Relaxed crystal structures

Cs2Ba2BiI3 (R-3m), relaxed in r2SCAN+rVV10:
{"group": "R-3m", "cell": {"a": 5.169, "c": 52.515}, "sites": [["Cs", "6c", 0, 0, 0.1218], ["Ba", "6c", 0, 0, 0.3675], ["Bi", "3a", 0, 0, 0], ["I", "6c", 0, 0, 0.2563], ["I", "3b", 0, 0, 0.5]]}

Cs2Ba2BiI3 (R-3m), relaxed in r2SCAN:
{"group": "R-3m", "cell": {"a": 5.223, "c": 53.228}, "sites": [["Cs", "6c", 0, 0, 0.1218], ["Ba", "6c", 0, 0, 0.367], ["Bi", "3a", 0, 0, 0], ["I", "6c", 0, 0, 0.2565], ["I", "3b", 0, 0, 0.5]]}

FrBa2BiAt2 (P-3m1), relaxed in r2SCAN+rVV10:
{"group": "P-3m1", "cell": {"a": 5.179, "c": 13.381}, "sites": [["Fr", "1b", 0, 0, 0.5], ["Ba", "2d", "1/3", "2/3", 0.1339], ["Bi", "1a", 0, 0, 0], ["At", "2d", "1/3", "2/3", 0.6915]]}
